Relaxed structures from a DFT study of these cases:
- HfCl4 adsorbed on a full inhibitor layer of trimethoxy(propyl)silane (bound by Si(nPr)(OMe)3 → SiC6H15O3* + ½ H2; 1.9 per nm²) on bare Ru(0001)
- the reaction [C6H15O3Si]* + HfCl4 → Cl* + [C6H15O3Si]HfCl3* at a full inhibitor layer of trimethoxy(propyl)silane (bound by Si(nPr)(OMe)3 → SiC6H15O3* + ½ H2; 1.9 per nm²) on bare Ru(0001)
- the reaction HfCl4 → HfCl3* + Cl* at a full inhibitor layer of trimethoxy(propyl)silane (bound by Si(nPr)(OMe)3 → SiC6H15O3* + ½ H2; 1.9 per nm²) on bare Ru(0001)
- HfCl4 adsorbed on a full inhibitor layer of trimethoxy(propyl)silane (bound by Si(nPr)(OMe)3 → SiC6H15O3* + ½ H2; 1.9 per nm²), less one molecule per cell, on bare Ru(0001)
- the reaction HfCl4 → HfCl3* + Cl* at a full inhibitor layer of trimethoxy(propyl)silane (bound by Si(nPr)(OMe)3 → SiC6H15O3* + ½ H2; 1.9 per nm²), less one molecule per cell, on bare Ru(0001)

They can include metastable forms and reference structures, such as a clean host or a free molecule. Learned potentials proposed many of the starting structures, and made any amorphous part.

A slab (C18Cl4H45HfO9Ru100Si3), relaxed in r2SCAN+rVV10 with the first 50 atoms held:
180
Lattice="13.485 0 0 -6.7425 11.6784 0 0 0 27.5" pbc="T T F"
Ru 0 1.557 6
Ru 2.697 1.557 6
Ru 5.394 1.557 6
Ru 8.091 1.557 6
Ru 10.788 1.557 6
Ru -1.349 3.893 6
Ru 1.348 3.893 6
Ru 4.045 3.893 6
Ru 6.742 3.893 6
Ru 9.439 3.893 6
Ru -2.697 6.229 6
Ru 0 6.229 6
Ru 2.697 6.229 6
Ru 5.394 6.229 6
Ru 8.091 6.229 6
Ru -4.046 8.564 6
Ru -1.349 8.564 6
Ru 1.348 8.564 6
Ru 4.045 8.564 6
Ru 6.742 8.564 6
Ru -5.394 10.9 6
Ru -2.697 10.9 6
Ru 0 10.9 6
Ru 2.697 10.9 6
Ru 5.394 10.9 6
Ru 1.348 0.779 8.126
Ru 4.045 0.779 8.126
Ru 6.742 0.779 8.126
Ru 9.439 0.779 8.126
Ru 12.136 0.779 8.126
Ru 0 3.114 8.126
Ru 2.697 3.114 8.126
Ru 5.394 3.114 8.126
Ru 8.091 3.114 8.126
Ru 10.788 3.114 8.126
Ru -1.349 5.45 8.126
Ru 1.348 5.45 8.126
Ru 4.045 5.45 8.126
Ru 6.742 5.45 8.126
Ru 9.439 5.45 8.126
Ru -2.697 7.786 8.126
Ru 0 7.786 8.126
Ru 2.697 7.786 8.126
Ru 5.394 7.786 8.126
Ru 8.091 7.786 8.126
Ru -4.046 10.121 8.126
Ru -1.349 10.121 8.126
Ru 1.348 10.121 8.126
Ru 4.045 10.121 8.126
Ru 6.742 10.121 8.126
Ru 10.792 1.542 10.244
Ru 0.009 1.552 10.245
Ru 2.689 1.552 10.221
Ru 8.107 1.552 10.238
Ru 1.344 3.904 10.241
Ru -2.69 6.221 10.247
Ru -0.001 6.231 10.243
Ru 5.397 6.227 10.24
Ru -1.343 8.558 10.24
Ru 4.047 8.568 10.234
Ru 0.014 10.888 10.246
Ru 2.701 10.898 10.245
Ru 5.381 1.584 10.257
Ru -1.344 3.901 10.267
Ru 4.038 3.898 10.272
Ru 6.733 3.896 10.286
Ru 9.432 3.899 10.252
Ru 2.685 6.217 10.259
Ru 8.092 6.236 10.255
Ru -4.049 8.572 10.27
Ru 1.348 8.574 10.277
Ru 6.746 8.566 10.254
Ru -5.392 10.89 10.273
Ru -2.701 10.894 10.256
Ru 5.394 10.903 10.255
Ru 6.721 0.766 12.249
Ru 1.344 0.803 12.28
Ru 4.04 0.781 12.287
Ru 12.143 0.761 12.27
Ru 0.004 3.102 12.339
Ru 2.642 3.082 12.347
Ru 8.099 3.074 12.306
Ru 10.782 3.114 12.276
Ru 9.434 5.447 12.269
Ru 1.342 5.472 12.304
Ru 6.777 5.458 12.303
Ru -2.672 7.782 12.275
Ru 0.03 7.786 12.285
Ru 2.684 7.799 12.283
Ru 5.381 7.806 12.257
Ru 8.111 7.752 12.341
Ru -1.335 10.118 12.284
Ru 4.045 10.13 12.278
Ru 6.713 10.12 12.342
Ru 9.46 0.824 12.36
Ru 5.388 3.141 12.371
Ru -1.34 5.471 12.373
Ru 4.015 5.521 12.356
Ru -4.047 10.131 12.352
Ru 1.385 10.133 12.352
Cl -1.28 11.623 14.182
C 8.961 1.727 14.276
H 7.973 2.275 14.273
H 10.583 3.269 14.256
H 7.1 5.573 14.395
H -2.125 7.703 14.388
C -1.513 5.621 14.541
C 8.211 7.447 14.497
O -0.242 3 14.606
O 6.682 9.93 14.595
H 12.414 1.119 14.746
Hf 3.092 3.922 14.681
H 6.125 7.013 14.697
O -4.153 10.081 14.71
O 1.596 10.508 14.69
H 2.791 0.459 14.793
H -2.524 5.254 14.765
Cl 3.85 6.262 14.757
H 9.186 7.021 14.776
H -0.445 7.486 14.796
H 4.767 10.633 14.768
Cl 5.455 3.242 14.865
H 2.009 8.52 14.935
H 0.691 1.209 14.984
C 9.978 2.644 14.97
C 7.076 6.547 14.959
C -1.442 7.07 15.008
Si 8.04 9.13 15.14
C -0.257 1.699 15.201
H 8.686 4.317 15.324
C 5.456 10.011 15.342
Si 8.614 0.31 15.412
Si -0.41 4.446 15.391
H 10.732 2.054 15.488
H 5.016 9.019 15.475
C 1.548 9.331 15.505
C -4.022 11.299 15.482
O 1.209 4.944 15.585
H 0.508 9.078 15.717
C 9.299 3.628 15.912
H -3.112 11.248 16.078
H -4.88 11.433 16.139
H -0.407 1.768 16.28
H 1.67 6.84 16.294
H 5.651 10.469 16.311
O 7.389 0.74 16.407
C 7.037 6.18 16.445
H 2.1 9.486 16.436
O 3.167 11.648 16.376
H 10.019 4.2 16.499
C -1.844 7.344 16.456
H 8.624 3.102 16.593
H 6.335 5.363 16.622
H -2.842 6.944 16.649
Cl 2.736 2.522 16.652
C 1.493 5.842 16.687
H -1.863 8.42 16.654
H 8.021 5.862 16.798
O 7.805 9.299 16.762
H -0.656 10.845 16.767
O -0.988 4.158 16.893
H 6.725 7.042 17.038
H 2.379 5.481 17.208
H -1.167 6.873 17.171
C -0.088 11.611 17.304
H 0.654 5.853 17.38
H 10.824 1.454 17.497
C 10.18 0.577 17.624
H -3.821 9.494 17.675
H 5.95 0.575 17.835
H 8.905 7.893 17.828
C -4.774 8.968 17.795
H 0.647 3.371 17.936
H 0.564 11.116 18.034
H 9.264 0.901 18.126
C -0.406 3.623 18.073
H 3.956 11.53 18.257
H -0.949 2.721 18.367
H -5.219 9.271 18.744
H -0.505 4.356 18.878

A slab (C18H45O9Ru100Si3), relaxed in r2SCAN+rVV10 with the first 50 atoms held:
175
Lattice="13.485 0 0 -6.7425 11.6784 0 0 0 27.5" pbc="T T F"
Ru 0 1.557 6
Ru 2.697 1.557 6
Ru 5.394 1.557 6
Ru 8.091 1.557 6
Ru 10.788 1.557 6
Ru -1.349 3.893 6
Ru 1.348 3.893 6
Ru 4.045 3.893 6
Ru 6.742 3.893 6
Ru 9.439 3.893 6
Ru -2.697 6.229 6
Ru 0 6.229 6
Ru 2.697 6.229 6
Ru 5.394 6.229 6
Ru 8.091 6.229 6
Ru -4.046 8.564 6
Ru -1.349 8.564 6
Ru 1.348 8.564 6
Ru 4.045 8.564 6
Ru 6.742 8.564 6
Ru -5.394 10.9 6
Ru -2.697 10.9 6
Ru 0 10.9 6
Ru 2.697 10.9 6
Ru 5.394 10.9 6
Ru 1.348 0.779 8.126
Ru 4.045 0.779 8.126
Ru 6.742 0.779 8.126
Ru 9.439 0.779 8.126
Ru 12.136 0.779 8.126
Ru 0 3.114 8.126
Ru 2.697 3.114 8.126
Ru 5.394 3.114 8.126
Ru 8.091 3.114 8.126
Ru 10.788 3.114 8.126
Ru -1.349 5.45 8.126
Ru 1.348 5.45 8.126
Ru 4.045 5.45 8.126
Ru 6.742 5.45 8.126
Ru 9.439 5.45 8.126
Ru -2.697 7.786 8.126
Ru 0 7.786 8.126
Ru 2.697 7.786 8.126
Ru 5.394 7.786 8.126
Ru 8.091 7.786 8.126
Ru -4.046 10.121 8.126
Ru -1.349 10.121 8.126
Ru 1.348 10.121 8.126
Ru 4.045 10.121 8.126
Ru 6.742 10.121 8.126
Ru 8.098 1.549 10.237
Ru 10.79 1.545 10.241
Ru 2.689 1.561 10.241
Ru 4.043 3.889 10.244
Ru -2.696 6.22 10.245
Ru 5.394 6.227 10.25
Ru -1.344 8.571 10.237
Ru 2.697 10.895 10.236
Ru 0.004 1.558 10.252
Ru 5.392 1.563 10.252
Ru -1.34 3.899 10.264
Ru 1.349 3.897 10.269
Ru 6.742 3.893 10.275
Ru 9.432 3.902 10.251
Ru -0.001 6.227 10.254
Ru 2.698 6.23 10.255
Ru 8.093 6.237 10.256
Ru -4.055 8.57 10.267
Ru 1.343 8.564 10.258
Ru 4.046 8.564 10.251
Ru 6.748 8.562 10.252
Ru -5.387 10.899 10.267
Ru -2.698 10.896 10.255
Ru 0.002 10.899 10.26
Ru 5.393 10.905 10.257
Ru 1.351 0.804 12.282
Ru 4.054 0.799 12.295
Ru 6.685 0.773 12.284
Ru 9.453 0.819 12.347
Ru 12.141 0.766 12.272
Ru 0.014 3.092 12.344
Ru 2.733 3.087 12.294
Ru 5.365 3.114 12.306
Ru 8.082 3.066 12.332
Ru 10.786 3.111 12.285
Ru 4.058 5.446 12.288
Ru 6.734 5.427 12.31
Ru 9.426 5.441 12.281
Ru -1.365 5.491 12.35
Ru 1.382 5.473 12.337
Ru -2.686 7.787 12.279
Ru 0.003 7.825 12.281
Ru 2.73 7.794 12.28
Ru 5.349 7.782 12.283
Ru -4.023 10.135 12.345
Ru -1.331 10.138 12.286
Ru 1.356 10.128 12.35
Ru 4.047 10.134 12.275
Ru 6.71 10.134 12.341
Ru 8.08 7.75 12.364
C 8.999 1.688 14.277
H 8.043 2.301 14.293
H 10.765 3.074 14.294
H 6.814 5.694 14.427
H -2.448 7.701 14.388
C -1.495 5.741 14.506
C 8.023 7.502 14.544
O -0.077 3.239 14.619
O 1.342 5.535 14.611
H -0.706 7.762 14.611
O -4.091 10.036 14.629
O 6.727 10.115 14.61
O 1.781 10.333 14.585
H 5.881 7.168 14.69
H -2.407 5.216 14.811
H 3.286 6.137 14.814
H 8.952 6.99 14.837
H 2.663 8.493 14.803
H -0.175 1.22 14.895
C -1.6 7.198 14.927
H 4.964 11.119 14.888
H -2.796 11.603 14.89
H 2.233 0.355 15.028
C 10.088 2.5 14.987
C 6.821 6.67 14.983
Si -0.072 4.823 15.142
Si 8.025 9.216 15.135
Si 8.494 0.196 15.251
C 2.573 5.496 15.344
C 1.957 9.132 15.348
H 4.903 9.4 15.319
C -3.763 11.276 15.278
H 8.96 4.29 15.377
H 2.98 4.481 15.366
H 1.002 8.609 15.43
C 5.517 10.304 15.361
H 10.785 1.824 15.492
C 0.107 2.106 15.469
H -0.887 10.405 15.568
O 6.978 0.451 15.823
H 1.156 2.017 15.76
C 9.501 3.527 15.949
H 2.355 9.369 16.335
H -0.522 2.194 16.358
H 2.41 5.876 16.355
C -1.847 7.444 16.414
H 5.762 10.553 16.394
H -3.717 11.129 16.36
C -0.516 11.057 16.37
C 6.742 6.296 16.464
O 2.776 11.621 16.522
H 8.779 3.057 16.623
H 10.27 4.021 16.55
H 5.917 5.601 16.641
H -2.059 8.499 16.605
O -0.026 4.782 16.782
H 7.665 5.81 16.793
H -2.698 6.851 16.759
O 7.904 9.488 16.759
H -1.365 11.476 16.91
H -0.979 7.144 17.006
H 6.584 7.183 17.083
H 0.079 10.456 17.069
H 1.693 3.69 17.286
H 8.891 7.844 17.572
C 0.85 4.217 17.74
C 9.469 0.589 17.776
H 10.196 1.406 17.818
C -4.808 8.895 17.78
H -3.856 9.422 17.908
H 8.474 0.996 17.984
H 0.297 3.513 18.365
H 1.245 5.012 18.379
H 2.978 11.541 18.553
H 8.118 8.959 18.716

A slab (C18Cl4H45HfO9Ru100Si3), relaxed in r2SCAN+rVV10 with the first 50 atoms held:
180
Lattice="13.485 0 0 -6.7425 11.6784 0 0 0 27.5" pbc="T T F"
Ru 0 1.557 6
Ru 2.697 1.557 6
Ru 5.394 1.557 6
Ru 8.091 1.557 6
Ru 10.788 1.557 6
Ru -1.349 3.893 6
Ru 1.348 3.893 6
Ru 4.045 3.893 6
Ru 6.742 3.893 6
Ru 9.439 3.893 6
Ru -2.697 6.229 6
Ru 0 6.229 6
Ru 2.697 6.229 6
Ru 5.394 6.229 6
Ru 8.091 6.229 6
Ru -4.046 8.564 6
Ru -1.349 8.564 6
Ru 1.348 8.564 6
Ru 4.045 8.564 6
Ru 6.742 8.564 6
Ru -5.394 10.9 6
Ru -2.697 10.9 6
Ru 0 10.9 6
Ru 2.697 10.9 6
Ru 5.394 10.9 6
Ru 1.348 0.779 8.126
Ru 4.045 0.779 8.126
Ru 6.742 0.779 8.126
Ru 9.439 0.779 8.126
Ru 12.136 0.779 8.126
Ru 0 3.114 8.126
Ru 2.697 3.114 8.126
Ru 5.394 3.114 8.126
Ru 8.091 3.114 8.126
Ru 10.788 3.114 8.126
Ru -1.349 5.45 8.126
Ru 1.348 5.45 8.126
Ru 4.045 5.45 8.126
Ru 6.742 5.45 8.126
Ru 9.439 5.45 8.126
Ru -2.697 7.786 8.126
Ru 0 7.786 8.126
Ru 2.697 7.786 8.126
Ru 5.394 7.786 8.126
Ru 8.091 7.786 8.126
Ru -4.046 10.121 8.126
Ru -1.349 10.121 8.126
Ru 1.348 10.121 8.126
Ru 4.045 10.121 8.126
Ru 6.742 10.121 8.126
Ru 10.781 1.55 10.22
Ru 5.395 1.556 10.244
Ru 8.117 1.552 10.246
Ru 4.037 3.89 10.238
Ru 6.748 3.889 10.249
Ru -2.692 6.223 10.248
Ru 2.702 6.231 10.237
Ru 5.397 6.225 10.231
Ru 8.092 6.238 10.248
Ru 1.344 8.556 10.246
Ru 4.043 8.568 10.249
Ru 0.006 10.905 10.239
Ru 0.006 1.551 10.265
Ru 2.687 1.55 10.255
Ru -1.35 3.893 10.27
Ru 1.351 3.893 10.26
Ru 9.443 3.886 10.264
Ru -0.007 6.22 10.256
Ru -4.051 8.563 10.266
Ru -1.353 8.569 10.25
Ru 6.753 8.565 10.252
Ru -5.389 10.892 10.268
Ru -2.704 10.897 10.256
Ru 2.692 10.924 10.287
Ru 5.388 10.905 10.264
Ru 1.353 0.786 12.288
Ru 4.041 0.805 12.289
Ru 6.671 0.805 12.314
Ru 12.128 0.773 12.299
Ru 0.047 3.11 12.334
Ru 2.723 3.086 12.277
Ru 5.373 3.136 12.297
Ru 8.088 3.131 12.286
Ru 10.757 3.105 12.31
Ru 4.059 5.449 12.26
Ru 6.747 5.414 12.275
Ru 9.426 5.425 12.284
Ru 1.401 5.465 12.314
Ru -2.691 7.776 12.289
Ru -0.006 7.79 12.275
Ru 2.725 7.791 12.265
Ru 5.352 7.78 12.272
Ru -4.037 10.116 12.348
Ru -1.351 10.12 12.277
Ru 1.362 10.06 12.326
Ru 4.041 10.093 12.287
Ru 6.713 10.124 12.336
Ru -1.352 5.462 12.36
Ru 8.063 7.734 12.357
Ru 9.38 0.773 12.642
C 6.042 0.423 14.331
Cl 10.961 1.624 14.322
Si 7.904 0.077 14.408
H 5.445 3.419 14.393
H 5.661 7.311 14.397
H -2.323 7.601 14.421
O 1.512 5.539 14.517
C -1.312 5.677 14.533
H 6.488 5.763 14.471
C 7.83 7.477 14.512
H -0.556 7.722 14.519
H -1.148 11.091 14.474
O 0.127 3.221 14.612
H 9.223 4.825 14.612
O -4.154 9.942 14.644
O 1.179 10.035 14.552
O 6.689 10.12 14.59
H 3.448 6.189 14.654
H 2.585 8.537 14.724
H 2.956 0.274 14.779
H 0.375 1.197 14.836
H -2.186 5.128 14.895
C 6.515 6.794 14.894
H 8.686 6.895 14.871
C -1.423 7.147 14.914
H 4.866 9.21 15.016
H 4.876 10.986 15.002
H 4.318 1.487 15.132
H 6.995 2.908 15.115
Si 7.943 9.167 15.129
C 5.915 2.851 15.228
Si 0.145 4.799 15.156
C 2.762 5.542 15.215
C 5.398 1.43 15.294
H 3.188 4.534 15.254
C 5.434 10.101 15.295
C 0.603 2.111 15.392
C 2.029 9.229 15.368
C -3.736 11.074 15.425
H 1.686 2.182 15.526
C 8.932 4.596 15.657
H 7.905 4.933 15.791
H -2.712 10.907 15.752
O 9.002 3.232 15.876
H 2.739 9.841 15.931
O 8.3 0.461 16.097
H 5.633 3.41 16.128
H 1.405 8.655 16.058
H 2.616 5.941 16.22
H 5.522 1.067 16.323
H 9.593 5.142 16.342
H -4.386 11.21 16.292
H 0.087 2.091 16.354
C 6.142 6.691 16.379
C -1.548 7.462 16.405
H 5.623 10.127 16.365
H 5.264 6.052 16.507
H 0.104 10.698 16.545
H -1.726 8.53 16.561
O 0.388 4.859 16.757
H -2.376 6.905 16.848
H 5.913 7.672 16.797
O 7.836 9.366 16.755
H -0.644 7.171 16.943
H 6.951 6.263 16.973
Hf 9.616 1.921 17.126
C 0.798 11.351 17.072
H 2.079 3.764 17.322
H 8.88 7.667 17.373
H 6.994 0.352 17.719
C 1.181 4.224 17.743
C -4.855 8.678 17.707
H 1.5 10.763 17.66
Cl 11.399 3.353 17.755
H -3.924 9.222 17.894
Cl 4.081 11.623 17.882
H 0.592 3.46 18.252
H 1.485 4.976 18.474
H 8.068 8.61 18.639
Cl 8.145 2.399 18.89

A slab (C12Cl4H30HfO6Ru100Si2), relaxed in r2SCAN+rVV10 with the first 50 atoms held:
155
Lattice="13.485 0 0 -6.7425 11.6784 0 0 0 25" pbc="T T F"
Ru 0 1.557 6
Ru 2.697 1.557 6
Ru 5.394 1.557 6
Ru 8.091 1.557 6
Ru 10.788 1.557 6
Ru -1.349 3.893 6
Ru 1.348 3.893 6
Ru 4.045 3.893 6
Ru 6.742 3.893 6
Ru 9.439 3.893 6
Ru -2.697 6.229 6
Ru 0 6.229 6
Ru 2.697 6.229 6
Ru 5.394 6.229 6
Ru 8.091 6.229 6
Ru -4.046 8.564 6
Ru -1.349 8.564 6
Ru 1.348 8.564 6
Ru 4.045 8.564 6
Ru 6.742 8.564 6
Ru -5.394 10.9 6
Ru -2.697 10.9 6
Ru 0 10.9 6
Ru 2.697 10.9 6
Ru 5.394 10.9 6
Ru 1.348 0.779 8.126
Ru 4.045 0.779 8.126
Ru 6.742 0.779 8.126
Ru 9.439 0.779 8.126
Ru 12.136 0.779 8.126
Ru 0 3.114 8.126
Ru 2.697 3.114 8.126
Ru 5.394 3.114 8.126
Ru 8.091 3.114 8.126
Ru 10.788 3.114 8.126
Ru -1.349 5.45 8.126
Ru 1.348 5.45 8.126
Ru 4.045 5.45 8.126
Ru 6.742 5.45 8.126
Ru 9.439 5.45 8.126
Ru -2.697 7.786 8.126
Ru 0 7.786 8.126
Ru 2.697 7.786 8.126
Ru 5.394 7.786 8.126
Ru 8.091 7.786 8.126
Ru -4.046 10.121 8.126
Ru -1.349 10.121 8.126
Ru 1.348 10.121 8.126
Ru 4.045 10.121 8.126
Ru 6.742 10.121 8.126
Ru 2.694 1.561 10.249
Ru 5.397 1.552 10.248
Ru -2.693 6.224 10.238
Ru 8.083 6.225 10.237
Ru -1.346 8.569 10.245
Ru -2.695 10.898 10.246
Ru 5.38 10.902 10.209
Ru -0.001 1.553 10.258
Ru 8.088 1.555 10.255
Ru 10.784 1.562 10.252
Ru -1.345 3.893 10.251
Ru 1.346 3.896 10.263
Ru 4.041 3.898 10.261
Ru 6.74 3.897 10.252
Ru 9.448 3.892 10.257
Ru 0 6.223 10.254
Ru 2.699 6.231 10.255
Ru 5.395 6.231 10.26
Ru -4.057 8.578 10.283
Ru 1.352 8.561 10.267
Ru 4.05 8.569 10.264
Ru 6.746 8.565 10.267
Ru -5.386 10.894 10.251
Ru 0.006 10.904 10.253
Ru 2.687 10.903 10.271
Ru 1.339 0.777 12.295
Ru 4.022 0.803 12.277
Ru 6.71 0.806 12.343
Ru 9.462 0.797 12.344
Ru 12.14 0.754 12.275
Ru -0.004 3.089 12.334
Ru 2.719 3.094 12.282
Ru 5.363 3.124 12.306
Ru 8.102 3.14 12.285
Ru 10.777 3.114 12.279
Ru 4.059 5.431 12.29
Ru 6.734 5.411 12.289
Ru 9.422 5.411 12.28
Ru -1.377 5.469 12.343
Ru 1.382 5.458 12.349
Ru 8.133 7.727 12.338
Ru -2.671 7.799 12.275
Ru 0.011 7.797 12.279
Ru 2.702 7.79 12.279
Ru -1.345 10.115 12.269
Ru 1.344 10.098 12.34
Ru 4.074 10.131 12.282
Ru 6.713 10.183 12.323
Ru 5.369 7.776 12.381
Ru -4.031 10.145 12.387
H 5.412 2.802 14.432
H -2.271 7.739 14.363
C 6.435 0.858 14.496
C -1.495 5.698 14.497
O 9.368 0.778 14.574
O -0.104 3.151 14.576
H 7.973 3.221 14.639
O 1.335 5.446 14.628
H -0.515 7.641 14.58
Hf 7.232 9.27 14.634
O 1.263 10.155 14.601
H 5.612 0.15 14.686
Cl 8.494 7.074 14.704
H -2.442 5.24 14.816
H 2.027 8.266 14.836
H 0.295 1.161 14.884
C -1.469 7.17 14.9
Cl 5.284 7.709 14.873
Cl -3.982 10.309 14.898
H 3.264 6.046 14.973
Si 7.959 0.076 15.103
H 11.358 0.841 15.086
H 1.699 2.229 15.106
C 6.09 2.22 15.112
H 10.505 2.411 15.105
Si -0.088 4.736 15.114
H 2.984 4.311 15.218
H 3.192 9.573 15.176
C 0.625 2.121 15.282
C 2.153 9.252 15.292
C 10.429 1.348 15.355
C 2.564 5.31 15.367
C 7.268 3.105 15.481
H 6.942 4.112 15.749
H 5.457 2.076 15.999
H 0.407 2.173 16.348
H 7.836 2.686 16.318
H 10.218 1.21 16.415
H 2.372 5.492 16.425
C -1.693 7.489 16.377
H 1.891 9.215 16.351
Cl 6.335 10.59 16.422
H -1.732 8.57 16.532
O 8.169 0.05 16.731
O 0.09 4.635 16.746
H -2.646 7.073 16.712
H -0.893 7.072 16.993
H -1.914 4.707 17.323
H -0.068 10.384 17.308
H 6.326 0.418 17.625
H -1.104 3.145 17.578
C -0.969 4.232 17.602
C 0.374 11.341 17.606
H -0.716 4.528 18.62
H 0.79 11.238 18.608

A slab (C12Cl4H30HfO6Ru100Si2), relaxed in r2SCAN+rVV10 with the first 50 atoms held:
155
Lattice="13.485 0 0 -6.7425 11.6784 0 0 0 25" pbc="T T F"
Ru 0 1.557 6
Ru 2.697 1.557 6
Ru 5.394 1.557 6
Ru 8.091 1.557 6
Ru 10.788 1.557 6
Ru -1.349 3.893 6
Ru 1.348 3.893 6
Ru 4.045 3.893 6
Ru 6.742 3.893 6
Ru 9.439 3.893 6
Ru -2.697 6.229 6
Ru 0 6.229 6
Ru 2.697 6.229 6
Ru 5.394 6.229 6
Ru 8.091 6.229 6
Ru -4.046 8.564 6
Ru -1.349 8.564 6
Ru 1.348 8.564 6
Ru 4.045 8.564 6
Ru 6.742 8.564 6
Ru -5.394 10.9 6
Ru -2.697 10.9 6
Ru 0 10.9 6
Ru 2.697 10.9 6
Ru 5.394 10.9 6
Ru 1.348 0.779 8.126
Ru 4.045 0.779 8.126
Ru 6.742 0.779 8.126
Ru 9.439 0.779 8.126
Ru 12.136 0.779 8.126
Ru 0 3.114 8.126
Ru 2.697 3.114 8.126
Ru 5.394 3.114 8.126
Ru 8.091 3.114 8.126
Ru 10.788 3.114 8.126
Ru -1.349 5.45 8.126
Ru 1.348 5.45 8.126
Ru 4.045 5.45 8.126
Ru 6.742 5.45 8.126
Ru 9.439 5.45 8.126
Ru -2.697 7.786 8.126
Ru 0 7.786 8.126
Ru 2.697 7.786 8.126
Ru 5.394 7.786 8.126
Ru 8.091 7.786 8.126
Ru -4.046 10.121 8.126
Ru -1.349 10.121 8.126
Ru 1.348 10.121 8.126
Ru 4.045 10.121 8.126
Ru 6.742 10.121 8.126
Ru 5.402 1.561 10.247
Ru 8.095 1.56 10.233
Ru -2.691 6.223 10.241
Ru 8.086 6.227 10.234
Ru 5.381 10.901 10.212
Ru -0.003 1.549 10.259
Ru 2.69 1.563 10.252
Ru 10.785 1.559 10.257
Ru -1.346 3.893 10.25
Ru 1.346 3.896 10.263
Ru 4.039 3.894 10.251
Ru 6.744 3.891 10.255
Ru 9.445 3.889 10.254
Ru -0.001 6.223 10.257
Ru 2.701 6.228 10.251
Ru 5.394 6.231 10.256
Ru -4.051 8.581 10.283
Ru -1.343 8.573 10.258
Ru 1.35 8.557 10.261
Ru 4.053 8.567 10.257
Ru 6.746 8.565 10.266
Ru -5.383 10.894 10.254
Ru -2.7 10.899 10.254
Ru 0.008 10.909 10.253
Ru 2.691 10.905 10.268
Ru 1.328 0.777 12.293
Ru 4.022 0.825 12.291
Ru 6.697 0.771 12.329
Ru 9.439 0.799 12.349
Ru 12.13 0.753 12.283
Ru -0.009 3.087 12.332
Ru 2.718 3.108 12.282
Ru 5.385 3.14 12.291
Ru 8.084 3.126 12.285
Ru 10.77 3.104 12.281
Ru 4.062 5.419 12.284
Ru 6.741 5.398 12.288
Ru 9.414 5.403 12.283
Ru -1.381 5.468 12.342
Ru 8.136 7.728 12.328
Ru -2.672 7.789 12.278
Ru 0.022 7.788 12.281
Ru 2.705 7.776 12.269
Ru -1.313 10.146 12.303
Ru 1.385 10.071 12.33
Ru 4.083 10.131 12.281
Ru 6.716 10.18 12.325
Ru 1.379 5.461 12.352
Ru 5.365 7.768 12.381
Ru -4.043 10.137 12.387
C 6.111 0.111 14.291
H -2.309 7.726 14.35
H -0.982 10.707 14.301
H 4.143 1.084 14.45
C -1.515 5.689 14.493
O 9.06 0.872 14.592
O -0.116 3.155 14.572
O 1.322 5.451 14.64
H -0.562 7.642 14.632
Hf 7.18 9.212 14.622
O 1.428 10.015 14.582
H 5.832 2.932 14.688
Cl 8.488 7.022 14.668
H -2.454 5.211 14.805
H 2.521 8.305 14.834
H 3.306 5.871 14.941
C -1.52 7.157 14.908
Cl 5.292 7.597 14.87
Cl -4.043 10.225 14.91
H 0.038 1.153 15.01
H 1.588 2.023 14.975
H 3.473 9.805 14.968
Si 1.04 11.579 15.027
C 5.068 0.926 15.06
H 10.355 2.379 15.088
Si -0.105 4.736 15.113
H 2.869 4.177 15.223
C 2.517 9.331 15.215
C 0.539 2.082 15.282
H 10.968 0.73 15.392
C 2.546 5.212 15.361
C 10.095 1.383 15.456
C 5.545 2.286 15.533
H 4.7 0.344 15.914
H 4.767 2.805 16.097
H 6.427 2.197 16.176
H 2.374 9.328 16.299
H 0.473 2.245 16.357
H 2.393 5.43 16.419
C -1.811 7.443 16.381
Cl 6.247 10.536 16.394
H 9.727 1.431 16.479
H -1.923 8.517 16.547
O 0.058 4.633 16.747
H -2.746 6.966 16.681
O 1.109 11.669 16.662
H -1.005 7.067 17.016
H -0.339 10.185 16.955
H -1.933 4.705 17.37
H -1.166 3.104 17.464
C 0.185 10.981 17.494
C -0.997 4.18 17.585
H 6.188 0.003 17.889
H 0.731 10.536 18.327
H -0.715 4.373 18.619
